Relaxed structures: Im-3m Na(110) on P4/mmm TiAl(110)

12 cells of Na(110) on 9 of TiAl(110), with [3-3-1] along [2-21]; the film is strained by −0.1% and −2.3% in the plane and +1.0% along its normal. The learned potential PET-MAD placed the film on the substrate, for up to three pairs of terminations. DFT then relaxed up to 6 Å on each side of the interface, with the rest of the substrate held and the rest of the film rigid, and the same atoms of each slab alone.

The interface (Al54Na48Ti54), relaxed in r2SCAN+rVV10:
156
Lattice="-7.9371 4.0613 0 -3.9686 -16.2452 0 0 0 35.84" pbc="T T F"
Al -3.971 -14.217 7.139
Ti -9.925 -12.184 7.137
Ti -5.957 -12.184 7.137
Al -7.94 -10.156 7.139
Al -3.971 -10.156 7.139
Ti -9.925 -8.123 7.137
Ti -5.957 -8.123 7.137
Ti -1.988 -8.123 7.137
Al -7.94 -6.095 7.139
Al -3.971 -6.095 7.139
Ti -5.957 -4.062 7.137
Ti -1.988 -4.062 7.137
Al -7.94 -2.033 7.139
Al -3.971 -2.033 7.139
Ti -5.957 -0.001 7.137
Ti -1.988 -0.001 7.137
Al -7.94 2.028 7.139
Al -3.971 2.028 7.139
Al -5.953 -14.216 9.07
Ti -7.936 -12.186 9.107
Ti -3.968 -12.186 9.107
Al -9.922 -10.155 9.07
Al -5.953 -10.155 9.07
Ti -7.936 -8.125 9.107
Ti -3.968 -8.124 9.107
Al -9.922 -6.093 9.07
Al -5.953 -6.093 9.07
Al -1.985 -6.093 9.07
Ti -7.936 -4.063 9.107
Ti -3.968 -4.063 9.107
Al -5.953 -2.032 9.07
Al -1.985 -2.032 9.07
Ti -7.936 -0.002 9.107
Ti -3.968 -0.002 9.107
Al -5.953 2.029 9.07
Ti -7.936 4.059 9.107
Al -3.97 -14.216 11.071
Ti -9.922 -12.184 11.075
Ti -5.953 -12.184 11.075
Al -7.938 -10.154 11.071
Al -3.97 -10.154 11.071
Ti -9.922 -8.123 11.075
Ti -5.953 -8.123 11.075
Ti -1.985 -8.123 11.075
Al -7.938 -6.093 11.071
Al -3.97 -6.093 11.071
Ti -5.953 -4.062 11.075
Ti -1.985 -4.062 11.075
Al -7.938 -2.032 11.071
Al -3.97 -2.032 11.071
Ti -5.953 0 11.075
Ti -1.985 0 11.075
Al -7.938 2.03 11.071
Al -3.97 2.029 11.071
Al -5.953 -14.205 13.047
Ti -11.9 -12.175 13.023
Ti -7.936 -12.178 13.034
Ti -3.97 -12.184 13.036
Ti -7.939 -8.129 13.036
Ti -3.976 -8.133 13.025
Al -9.923 -6.102 13.049
Al -5.957 -6.102 13.043
Al -1.986 -6.101 13.027
Ti -7.938 -4.074 13.015
Ti -3.976 -4.067 13.008
Al -5.954 -2.032 13.029
Al -1.984 -2.024 13.025
Ti -7.931 0.003 13.007
Ti -3.97 0.01 13.013
Al -5.951 2.039 13.04
Al -9.921 -10.151 13.059
Al -5.955 -10.155 13.06
Ti -1.983 -4.063 14.933
Ti -9.923 -12.187 15.015
Ti -5.955 -12.182 15.022
Ti -9.922 -8.125 15.023
Ti -5.953 -8.12 15.021
Al -3.974 -6.098 15.027
Ti -9.918 -4.07 14.975
Ti -5.954 -4.07 14.975
Al -7.926 -2.031 15.01
Al -3.981 -2.033 15.007
Ti -5.953 0.006 14.972
Ti -1.989 0.009 14.969
Al -7.932 2.035 15.022
Al -3.972 -14.214 15.072
Al -7.938 -10.153 15.084
Al -3.968 -10.155 15.076
Al -7.932 -6.092 15.061
Al -3.976 2.03 15.056
Al -1.964 -6.078 16.879
Ti -3.923 -4.064 16.899
Ti -7.932 -4.02 16.937
Al -5.952 -2.032 16.948
Al -2.001 -2.041 16.871
Ti -7.977 0.007 16.9
Ti -3.975 -0.043 16.927
Al -5.979 -14.228 16.988
Ti -7.954 -12.205 16.985
Ti -3.971 -12.187 17.005
Al -9.944 -10.179 17.025
Al -5.935 -10.132 17.029
Ti -7.929 -8.105 16.988
Ti -3.926 -8.098 16.97
Al -9.902 -6.081 16.99
Al -5.941 -6.05 17.008
Ti -0.045 -0.025 16.963
Al -5.965 1.988 16.998
Na -4.429 -14.207 19.74
Na -10.102 -12.688 19.743
Na -3.552 -10.196 19.737
Na -5.818 -7.662 19.745
Na -2.423 -6.168 19.806
Na -8.262 -5.357 19.794
Na -5.201 -3.594 19.752
Na -1.6 -2.031 19.803
Na -6.787 -0.648 19.772
Na -3.716 1.254 19.791
Na -6.646 -11.415 19.855
Na -9.257 -8.938 19.856
Na -7.641 -2.811 22.708
Na -4.307 -1.348 22.687
Na -3.982 -12.216 22.782
Na -2.997 -8.22 22.774
Na -5.295 -5.51 22.793
Na -1.998 -4.106 22.789
Na -1.011 0.023 22.77
Na -6.642 1.372 22.768
Na -7.292 -13.492 22.893
Na -9.61 -10.88 22.864
Na -6.307 -9.508 22.864
Na -8.607 -6.881 22.897
Na -4.483 -14.253 25.789
Na -10.105 -12.899 25.789
Na -6.798 -11.545 25.789
Na -3.491 -10.191 25.789
Na -9.113 -8.838 25.789
Na -5.806 -7.484 25.789
Na -2.499 -6.13 25.789
Na -8.121 -4.776 25.789
Na -4.814 -3.423 25.789
Na -1.507 -2.069 25.789
Na -7.129 -0.715 25.789
Na -3.822 0.639 25.789
Na -7.294 -13.572 28.773
Na -3.987 -12.218 28.773
Na -9.609 -10.864 28.773
Na -6.302 -9.511 28.773
Na -2.995 -8.157 28.773
Na -8.617 -6.803 28.773
Na -5.31 -5.449 28.773
Na -2.003 -4.096 28.773
Na -7.625 -2.742 28.773
Na -4.318 -1.388 28.773
Na -1.011 -0.034 28.773
Na -6.633 1.32 28.773

The strained slab of Im-3m Na(110) alone (Na48), relaxed in r2SCAN+rVV10:
48
Lattice="-7.9371 4.0613 0 -3.9686 -16.2452 0 0 0 22.4" pbc="T T F"
Na -4.486 -14.244 6.722
Na -10.122 -12.91 6.723
Na -6.806 -11.567 6.728
Na -3.515 -10.198 6.691
Na -9.12 -8.852 6.718
Na -5.8 -7.5 6.718
Na -2.489 -6.159 6.697
Na -8.122 -4.793 6.72
Na -4.818 -3.457 6.685
Na -1.496 -2.1 6.72
Na -7.111 -0.739 6.726
Na -3.81 0.632 6.68
Na -7.316 -13.586 9.714
Na -4.018 -12.223 9.731
Na -9.609 -10.872 9.746
Na -6.316 -9.511 9.717
Na -3.009 -8.152 9.725
Na -8.629 -6.813 9.718
Na -5.308 -5.454 9.727
Na -1.995 -4.109 9.733
Na -7.63 -2.744 9.732
Na -4.313 -1.402 9.694
Na -1.007 -0.047 9.719
Na -6.633 1.307 9.727
Na -4.484 -14.253 12.713
Na -10.106 -12.899 12.713
Na -6.799 -11.546 12.713
Na -3.492 -10.192 12.713
Na -9.114 -8.838 12.713
Na -5.807 -7.484 12.713
Na -2.5 -6.13 12.713
Na -8.122 -4.777 12.713
Na -4.814 -3.423 12.713
Na -1.507 -2.069 12.713
Na -7.13 -0.715 12.713
Na -3.822 0.638 12.713
Na -7.295 -13.572 15.697
Na -3.988 -12.218 15.697
Na -9.61 -10.865 15.697
Na -6.303 -9.511 15.697
Na -2.995 -8.157 15.697
Na -8.617 -6.803 15.697
Na -5.31 -5.45 15.697
Na -2.003 -4.096 15.697
Na -7.625 -2.742 15.697
Na -4.318 -1.388 15.697
Na -1.011 -0.035 15.697
Na -6.633 1.319 15.697
